Relaxed structures from a DFT study of interstitial Li at the intrinsic stacking fault on (111) in AlAs (F-43m)

They can include metastable forms and reference structures, such as a clean host or a free molecule. Learned potentials proposed many of the starting structures, and made any amorphous part.

A guest at one site (Al96As96Li, charge +1), relaxed in r2SCAN:
193
Lattice="12.0466 -6.9551 0 0 13.9102 0 0 0 26.2534" pbc="T T T"
As 10.039 -3.484 2.447
As 4.015 -0.006 2.447
As 8.031 -0.006 2.448
As 2.008 3.471 2.447
As 6.023 3.471 2.447
As 10.039 3.471 2.448
As 0 6.949 2.448
As 4.015 6.949 2.448
As 8.031 6.949 2.448
As 2.008 10.426 2.447
As 6.024 10.426 2.448
As 0 13.904 2.447
Al 6.023 -1.165 3.264
Al 10.039 -1.166 3.265
Al 0 2.312 3.264
Al 4.016 2.312 3.264
Al 8.031 2.312 3.265
Al 2.008 5.79 3.264
Al 6.023 5.79 3.265
Al 10.039 5.79 3.264
Al 0 9.268 3.265
Al 4.016 9.268 3.265
Al 8.031 9.267 3.265
Al 2.008 12.745 3.264
As 6.023 -1.165 5.722
As 10.039 -1.166 5.722
As 0 2.312 5.723
As 4.015 2.312 5.723
As 8.031 2.312 5.722
As 2.008 5.79 5.722
As 6.023 5.789 5.722
As 10.039 5.79 5.722
As 0 9.268 5.722
As 4.016 9.268 5.722
As 8.031 9.267 5.722
As 2.008 12.745 5.723
Al 8.031 -2.325 6.536
Al 2.008 1.153 6.537
Al 6.023 1.153 6.537
Al 10.039 1.153 6.536
Al 0 4.631 6.537
Al 4.015 4.631 6.537
Al 8.031 4.63 6.536
Al 2.008 8.108 6.536
Al 6.023 8.108 6.536
Al 10.039 8.108 6.537
Al 0 11.586 6.537
Al 4.016 11.586 6.537
As 8.031 -2.325 8.996
As 2.008 1.153 8.999
As 6.024 1.153 8.997
As 10.039 1.153 8.996
As 0 4.631 8.997
As 4.016 4.631 8.997
As 8.031 4.631 8.996
As 2.008 8.108 8.996
As 6.023 8.108 8.996
As 10.038 8.108 8.997
As 0 11.585 8.997
As 4.016 11.585 8.997
Al 10.038 -3.483 9.814
Al 4.017 -0.007 9.814
Al 8.032 -0.007 9.815
Al 2.008 3.473 9.814
Al 6.024 3.472 9.814
Al 10.038 3.471 9.815
Al 8.03 6.948 9.815
Al 0 6.95 9.815
Al 4.016 6.95 9.815
Al 2.008 10.426 9.814
Al 6.024 10.426 9.815
Al -0.001 13.903 9.814
As 10.036 -3.482 12.285
As 4.022 -0.01 12.289
As 8.033 -0.007 12.285
As 2.008 3.478 12.289
As 6.026 3.473 12.285
As 10.037 3.47 12.285
As 8.029 6.948 12.285
As 12.04 6.945 12.289
As 0 6.951 12.285
As 4.016 6.951 12.285
As 2.008 10.424 12.285
As 6.025 10.425 12.285
Al 8.03 -2.324 13.107
Al 12.04 -2.32 13.1
Al 2.008 1.153 13.061
Al 6.03 1.156 13.1
Al 10.039 1.153 13.107
Al 4.022 4.635 13.1
Al 8.032 4.631 13.107
Al 2.008 8.107 13.107
Al 6.023 8.108 13.107
Al 10.032 8.111 13.1
Al -0.001 11.578 13.1
Al 4.016 11.578 13.1
As 8.031 -2.325 15.578
As 12.032 -2.314 15.573
As 2.008 1.152 15.559
As 6.04 1.16 15.573
As 10.039 1.153 15.578
As 4.03 4.642 15.573
As 8.031 4.63 15.578
As 12.044 4.612 15.572
As 2.008 8.108 15.578
As 6.023 8.108 15.578
As 10.022 8.115 15.573
As 4.018 11.567 15.572
Al 10.035 -3.481 16.399
Al 4.063 -0.034 16.36
Al 8.04 -0.011 16.398
Al 2.008 3.526 16.36
Al 6.028 3.474 16.399
Al 10.031 3.466 16.398
Al 8.023 6.944 16.398
Al 11.999 6.921 16.36
Al 0 6.958 16.398
Al 4.016 6.958 16.398
Al 2.008 10.421 16.399
Al 6.031 10.421 16.398
Li 2.008 1.152 18.041
As 10.022 -3.474 18.858
As 4.034 -0.018 18.867
As 8.032 -0.001 18.858
As 12.041 -0.009 18.858
As 2.008 3.492 18.868
As 6.041 3.481 18.858
As 10.044 3.467 18.858
As 4.021 6.946 18.858
As 12.028 6.937 18.867
As 8.03 6.954 18.858
As 2.008 10.406 18.858
As 6.019 10.422 18.858
Al 12 -4.616 19.724
Al 6.06 -1.187 19.703
Al 10.035 -1.16 19.694
Al 4.063 2.339 19.724
Al 8.038 2.312 19.694
Al 12.044 2.306 19.694
Al 2.008 5.831 19.703
Al 6.027 5.795 19.694
Al 10.003 5.768 19.703
Al 4.018 9.261 19.694
Al 8.025 9.267 19.694
Al 2.008 12.69 19.724
As 6.021 -1.164 22.15
As 10.036 -1.164 22.146
As 8.034 2.314 22.146
As 2.008 5.787 22.15
As 6.026 5.792 22.146
As 10.041 5.791 22.15
As 0 9.264 22.146
As 4.016 9.264 22.146
As 8.028 9.269 22.146
As 12.044 -4.641 22.163
As 4.018 2.314 22.163
As 2.008 12.742 22.163
Al 8.032 -2.325 22.972
Al 12.042 -2.317 22.975
Al 2.008 1.153 22.975
Al 6.032 1.154 22.975
Al 10.039 1.153 22.973
Al 4.021 4.638 22.975
Al 8.03 4.63 22.972
Al 12.043 4.622 22.976
Al 2.008 8.109 22.972
Al 6.023 8.108 22.972
Al 10.03 8.109 22.975
Al 4.019 11.578 22.976
As 8.03 -2.324 25.424
As 2.008 1.153 25.426
As 6.024 1.153 25.427
As 10.039 1.153 25.425
As 0 4.632 25.427
As 4.016 4.632 25.427
As 8.032 4.631 25.424
As 2.008 8.107 25.424
As 6.023 8.108 25.425
As 10.038 8.108 25.427
As -0.001 11.585 25.427
As 4.016 11.585 25.427
Al 10.038 -3.483 26.245
Al 4.017 -0.007 26.245
Al 8.032 -0.007 26.246
Al 2.008 3.473 26.245
Al 6.024 3.472 26.245
Al 10.038 3.47 26.246
Al 8.03 6.949 26.246
Al 0 6.95 26.246
Al 4.016 6.95 26.246
Al 2.008 10.425 26.245
Al 6.024 10.426 26.246
Al -0.001 13.903 26.245
